Relaxed structures: YLu2TaO7

In YLu2TaO7, one Lu atom in 8 was replaced by Cd or Hf. All runs used one cell of 44 atoms, in which the atoms and the lattice relaxed.

YLu2TaO7 (Cmcm), relaxed in CAM-B3LYP:
{"group": "Cmcm", "cell": {"a": 7.365, "b": 10.383, "c": 7.414}, "sites": [["Lu", "8g", 0.2331, 0.2656, 0.25], ["O", "4c", 0, 0.132, 0.75], ["O", "4c", 0, 0.1402, 0.25], ["O", "4c", 0, 0.4319, 0.25], ["O", "16h", 0.1968, 0.3744, 0.5333], ["Ta", "4b", 0, 0.5, 0], ["Y", "4a", 0, 0, 0]]}

Cd substituting for Lu in YLu2TaO7 (Cmcm), 1 in 8, spin-polarized, relaxed in r2SCAN:
44
Lattice="7.294 -0.0318 0 3.6693 -5.2166 -7.4224 -3.6693 5.2166 -7.4224" pbc="T T T"
O 3.669 0.738 -13.01
O 2.231 -1.335 -11.392
O 5.095 -1.28 -11.448
Ta 3.644 -0.01 -11.14
Y 7.185 -0.025 -11.132
O 2.197 1.334 -10.924
O 5.112 1.295 -10.887
O 3.676 -3.774 -9.278
Cd 5.492 -2.536 -9.278
Lu 1.982 -2.347 -9.278
O 7.344 -1.382 -9.278
O 3.567 -0.598 -9.278
O -0.004 1.455 -9.278
Lu 1.702 2.738 -9.278
Lu -1.7 2.769 -9.278
O 3.647 3.808 -9.278
O 8.724 -3.902 -7.759
O 5.112 1.295 -7.669
O 5.775 -3.99 -7.595
O 2.197 1.334 -7.632
Ta 3.644 -0.01 -7.416
Y 7.185 -0.025 -7.424
Y -3.573 5.145 -7.365
Ta 0 5.197 -7.423
O 2.231 -1.335 -7.164
O -1.461 3.876 -7.164
O 1.422 3.9 -7.156
O 5.095 -1.28 -7.108
O 3.636 -3.864 -5.568
Lu 5.594 -2.807 -5.57
Lu 9.008 -2.815 -5.585
O 7.307 -1.504 -5.576
O -0.033 1.353 -5.566
Lu 1.925 2.409 -5.563
O 3.638 3.713 -5.558
O 3.669 0.738 -5.546
Lu 5.339 2.401 -5.549
O 2.208 -1.341 -3.97
O 5.091 -1.317 -3.978
Y 0.096 -0.071 -3.769
Ta 3.669 -0.02 -3.711
O 2.105 1.227 -3.539
O 5.055 1.315 -3.374
O 3.63 -0.739 -1.856

Cd substituting for Lu in YLu2TaO7 (Cmcm), 1 in 8, spin-polarized, relaxed in PBEsol:
44
Lattice="7.2481 -0.0283 0 3.6438 -5.1875 -7.4102 -3.6438 5.1875 -7.4102" pbc="T T T"
O 3.653 0.751 -12.976
O 5.07 -1.271 -11.464
O 2.197 -1.329 -11.376
Ta 3.626 -0.016 -11.118
Y 7.145 -0.037 -11.113
O 2.172 1.323 -10.895
O 5.089 1.288 -10.855
O 3.666 -3.746 -9.263
Cd 5.459 -2.546 -9.263
Lu 2.001 -2.361 -9.263
O 7.284 -1.391 -9.263
O 3.558 -0.614 -9.263
O -0.005 1.436 -9.263
Lu 1.686 2.735 -9.263
Lu -1.688 2.768 -9.263
O 3.62 3.795 -9.263
O 8.687 -3.883 -7.725
O 5.089 1.288 -7.671
O 2.172 1.323 -7.63
O 5.732 -3.964 -7.546
Ta 7.286 -5.197 -7.404
Ta 3.626 -0.016 -7.407
Y 7.145 -0.037 -7.412
Y -3.575 5.166 -7.386
O -1.457 3.848 -7.16
O 2.197 -1.329 -7.149
O 5.07 -1.271 -7.061
O 1.419 3.868 -7.149
Lu 8.947 -2.797 -5.562
O 7.26 -1.475 -5.552
O -0.034 1.351 -5.568
Lu 1.919 2.386 -5.575
Lu 5.303 2.391 -5.553
O 3.616 3.712 -5.563
O 3.609 -3.837 -5.547
Lu 5.563 -2.801 -5.54
O 3.653 0.751 -5.55
O 2.187 -1.34 -3.956
O 5.063 -1.319 -3.966
Y 0.069 -0.022 -3.73
Ta 3.643 -0.01 -3.712
O 2.089 1.224 -3.57
O 5.044 1.305 -3.391
O 3.606 -0.721 -1.853

Cd substituting for Lu in YLu2TaO7 (Cmcm), 1 in 8, spin-polarized, relaxed in HSE06:
44
Lattice="7.3347 -0.0409 0 3.6962 -5.2401 -7.4097 -3.6962 5.2401 -7.4097" pbc="T T T"
O 3.685 0.725 -12.995
O 2.3 -1.356 -11.381
O 5.133 -1.277 -11.398
Ta 3.657 -0.004 -11.127
Y 7.15 -0.02 -11.107
O 5.158 1.283 -10.888
O 2.247 1.356 -10.913
O 3.652 -3.86 -9.262
Cd 5.569 -2.555 -9.262
Lu 1.969 -2.307 -9.262
O 7.398 -1.35 -9.262
O 3.571 -0.564 -9.262
O 0.002 1.467 -9.262
Lu 1.719 2.746 -9.262
Lu -1.703 2.771 -9.262
O 3.68 3.806 -9.262
O 8.703 -3.887 -7.771
O 5.789 -4.034 -7.602
O 5.158 1.283 -7.637
O 2.247 1.356 -7.611
Ta 3.657 -0.004 -7.398
Y 7.15 -0.02 -7.418
Y -3.525 5.107 -7.319
O 2.3 -1.356 -7.143
O 5.133 -1.277 -7.126
O -1.478 3.895 -7.147
O 1.415 3.936 -7.135
O 3.66 -3.906 -5.568
Lu 5.615 -2.813 -5.574
Lu 9.067 -2.846 -5.592
O 7.356 -1.534 -5.593
O 3.685 0.725 -5.529
O -0.036 1.334 -5.546
Lu 1.919 2.427 -5.54
Lu 5.371 2.394 -5.522
O 3.659 3.706 -5.522
O 2.218 -1.345 -3.967
O 5.111 -1.305 -3.98
Y 0.171 -0.133 -3.796
Ta 3.694 -0.014 -3.694
O 2.092 1.206 -3.513
O 5.007 1.353 -3.344
O 3.649 -0.758 -1.852
Ta 3.694 -0.014 -0.01

Cd substituting for Lu in YLu2TaO7 (Cmcm), 1 in 8, spin-polarized, relaxed in CAM-B3LYP:
44
Lattice="7.3484 -0.0424 0 3.7041 -5.2535 -7.4233 -3.7041 5.2535 -7.4233" pbc="T T T"
O 3.693 0.719 -13.019
O 2.302 -1.357 -11.398
O 5.137 -1.28 -11.415
Ta 3.667 -0.005 -11.147
Y 7.185 -0.016 -11.126
O 2.239 1.349 -10.94
O 5.159 1.288 -10.906
O 3.651 -3.88 -9.279
Cd 5.598 -2.563 -9.279
Lu 1.967 -2.313 -9.279
O 7.417 -1.349 -9.279
O 3.57 -0.563 -9.279
O 0 1.475 -9.279
Lu 1.724 2.747 -9.279
Lu -1.709 2.777 -9.279
O 3.686 3.811 -9.279
O 8.723 -3.9 -7.782
O 5.159 1.288 -7.652
O 5.804 -4.045 -7.623
O 2.239 1.349 -7.618
Ta 3.667 -0.005 -7.412
Y 7.185 -0.016 -7.432
Y -3.543 5.115 -7.329
O 2.302 -1.357 -7.161
O -1.476 3.906 -7.158
O 1.422 3.949 -7.153
O 5.137 -1.28 -7.144
O 3.667 -3.914 -5.582
Lu 9.086 -2.851 -5.605
Lu 5.623 -2.816 -5.589
O 7.369 -1.542 -5.608
O -0.037 1.34 -5.553
O 3.693 0.719 -5.539
Lu 1.919 2.437 -5.546
Lu 5.382 2.403 -5.53
O 3.665 3.711 -5.527
O 2.228 -1.347 -3.977
O 5.126 -1.304 -3.982
Y 0.161 -0.138 -3.806
Ta 3.7 -0.013 -3.7
O 2.1 1.209 -3.512
O 5.018 1.353 -3.353
O 3.656 -0.757 -1.856
Ta 3.7 -0.013 -0.011

Hf substituting for Lu in YLu2TaO7 (Cmcm), 1 in 8, spin-polarized, relaxed in r2SCAN:
44
Lattice="7.3552 0.0124 0 3.6688 -5.1625 -7.3135 -3.6688 5.1625 -7.3135" pbc="T T T"
Ta 3.679 -0.002 -14.593
O 3.658 0.72 -12.774
O 2.183 -1.254 -11.166
O 5.161 -1.302 -11.101
Y 0.006 -0.008 -10.986
Ta 3.658 0.095 -10.821
O 2.143 1.331 -10.776
O 5.18 1.34 -10.785
O 3.785 -3.692 -9.142
Lu 1.962 -2.446 -9.142
Hf 5.383 -2.393 -9.142
O 7.285 -1.434 -9.142
O 3.712 -0.987 -9.142
O -0.024 1.421 -9.142
Lu 1.68 2.731 -9.142
Lu -1.718 2.757 -9.142
O 3.642 3.78 -9.142
O 6.056 -3.742 -7.676
O 8.883 -3.902 -7.553
Ta 3.658 0.095 -7.463
O 2.143 1.331 -7.508
O 5.18 1.34 -7.499
Y 0.006 -0.008 -7.298
Y 3.562 5.114 -7.292
O 5.161 -1.302 -7.183
O 2.183 -1.254 -7.118
O -1.484 3.928 -7.058
O 1.467 3.868 -7.033
Lu 5.634 -2.748 -5.553
O 3.681 -3.789 -5.531
Lu 9.073 -2.715 -5.525
O 7.337 -1.449 -5.491
O 3.658 0.72 -5.51
O 3.668 3.714 -5.479
O 0.012 1.374 -5.439
Lu 1.965 2.414 -5.418
Lu 5.404 2.447 -5.445
O 5.136 -1.295 -3.937
O 2.185 -1.234 -3.913
Ta 3.679 -0.002 -3.691
Y 7.23 -0.049 -3.678
O 5.214 1.261 -3.417
O 2.387 1.421 -3.294
O 3.693 -0.761 -1.828

Hf substituting for Lu in YLu2TaO7 (Cmcm), 1 in 8, spin-polarized, relaxed in PBEsol:
44
Lattice="7.3175 0.0112 0 3.6509 -5.1419 -7.2931 -3.6509 5.1419 -7.2931" pbc="T T T"
Ta 3.659 -0.005 -14.553
O 3.639 0.727 -12.737
O 2.169 -1.251 -11.139
O 5.135 -1.297 -11.068
Y 0.013 -0.005 -10.956
Ta 3.636 0.099 -10.792
O 2.113 1.324 -10.752
O 5.161 1.336 -10.757
O 3.772 -3.686 -9.116
Lu 1.959 -2.434 -9.116
Hf 5.356 -2.372 -9.116
O 7.256 -1.422 -9.116
O 3.684 -0.983 -9.116
O -0.028 1.407 -9.116
Lu -1.711 2.75 -9.116
Lu 1.668 2.717 -9.116
O 3.62 3.764 -9.116
O 6.038 -3.718 -7.661
O 8.851 -3.889 -7.533
O 2.113 1.324 -7.481
O 5.161 1.336 -7.476
Ta 3.636 0.099 -7.441
Y 0.013 -0.005 -7.277
Y 3.528 5.086 -7.27
O 5.135 -1.297 -7.165
O 2.169 -1.251 -7.094
O 1.473 3.849 -7.013
O -1.488 3.911 -7.036
O 3.662 -3.778 -5.518
Lu 5.607 -2.742 -5.546
Lu 9.023 -2.712 -5.512
O 7.299 -1.437 -5.481
O 3.639 0.727 -5.496
O 3.648 3.705 -5.459
O 0.011 1.364 -5.421
Lu 1.956 2.4 -5.394
Lu 5.372 2.43 -5.428
O 5.123 -1.293 -3.927
O 2.163 -1.231 -3.904
Y 7.179 -0.056 -3.67
Ta 3.659 -0.005 -3.68
O 5.2 1.253 -3.407
O 2.388 1.424 -3.279
O 3.673 -0.774 -1.823

Hf substituting for Lu in YLu2TaO7 (Cmcm), 1 in 8, spin-polarized, relaxed in HSE06:
44
Lattice="7.3669 0.0166 0 3.6717 -5.1667 -7.3129 -3.6717 5.1667 -7.3129" pbc="T T T"
Ta 3.684 0.003 -14.595
O 3.661 0.707 -12.773
O 2.182 -1.25 -11.157
O 5.161 -1.301 -11.093
Y 0.02 -0.009 -10.984
Ta 3.664 0.093 -10.821
O 2.147 1.326 -10.779
O 5.174 1.344 -10.786
O 3.798 -3.693 -9.141
Lu 1.966 -2.453 -9.141
Hf 5.395 -2.39 -9.141
O 7.294 -1.418 -9.141
O 3.718 -0.982 -9.141
O -0.027 1.42 -9.141
Lu 1.685 2.726 -9.141
Lu -1.727 2.757 -9.141
O 3.643 3.798 -9.141
O 6.092 -3.73 -7.678
O 8.902 -3.91 -7.543
Ta 3.664 0.093 -7.461
O 2.147 1.326 -7.503
O 5.174 1.344 -7.496
Y 0.02 -0.009 -7.298
Y 3.543 5.117 -7.288
O 5.161 -1.301 -7.189
O 2.182 -1.25 -7.125
O -1.475 3.939 -7.062
O 1.469 3.877 -7.036
Lu 5.638 -2.746 -5.553
O 3.685 -3.802 -5.53
Lu 9.09 -2.708 -5.521
O 7.346 -1.443 -5.49
O 3.661 0.707 -5.509
O 3.674 3.724 -5.48
O 0.013 1.365 -5.439
Lu 1.967 2.42 -5.417
Lu 5.418 2.459 -5.448
O 5.14 -1.29 -3.933
O 2.197 -1.228 -3.907
Ta 3.684 0.003 -3.687
Y 7.215 -0.049 -3.682
O 5.23 1.257 -3.426
O 2.42 1.437 -3.291
O 3.704 -0.75 -1.828

Hf substituting for Lu in YLu2TaO7 (Cmcm), 1 in 8, spin-polarized, relaxed in CAM-B3LYP:
44
Lattice="7.3893 0.0172 0 3.6825 -5.1799 -7.323 -3.6825 5.1799 -7.323" pbc="T T T"
Ta 3.696 0.005 -14.613
O 3.671 0.705 -12.79
O 2.189 -1.252 -11.17
O 5.179 -1.303 -11.11
Y 0.013 -0.011 -10.999
Ta 3.676 0.089 -10.832
O 2.166 1.333 -10.788
O 5.186 1.347 -10.797
O 3.807 -3.704 -9.154
Lu 1.968 -2.463 -9.154
Hf 5.414 -2.407 -9.154
O 7.312 -1.428 -9.154
O 3.733 -0.99 -9.154
O -0.025 1.426 -9.154
Lu 1.689 2.737 -9.154
Lu -1.731 2.764 -9.154
O 3.656 3.806 -9.154
O 6.101 -3.745 -7.683
O 8.922 -3.918 -7.552
Ta 3.676 0.089 -7.475
O 2.166 1.333 -7.52
O 5.186 1.347 -7.51
Y 0.013 -0.011 -7.309
Y 3.567 5.135 -7.3
O 5.179 -1.303 -7.198
O 2.189 -1.252 -7.138
O -1.476 3.951 -7.075
O 1.466 3.889 -7.047
Lu 5.655 -2.75 -5.553
O 3.697 -3.808 -5.535
Lu 9.119 -2.709 -5.526
O 7.37 -1.449 -5.494
O 3.671 0.705 -5.517
Lu 5.437 2.471 -5.459
O 3.687 3.731 -5.491
O 0.014 1.372 -5.449
Lu 1.972 2.43 -5.432
O 5.149 -1.291 -3.938
O 2.206 -1.229 -3.909
Ta 3.696 0.005 -3.694
Y 7.25 -0.045 -3.685
O 5.239 1.262 -3.433
O 2.419 1.435 -3.301
O 3.715 -0.743 -1.831
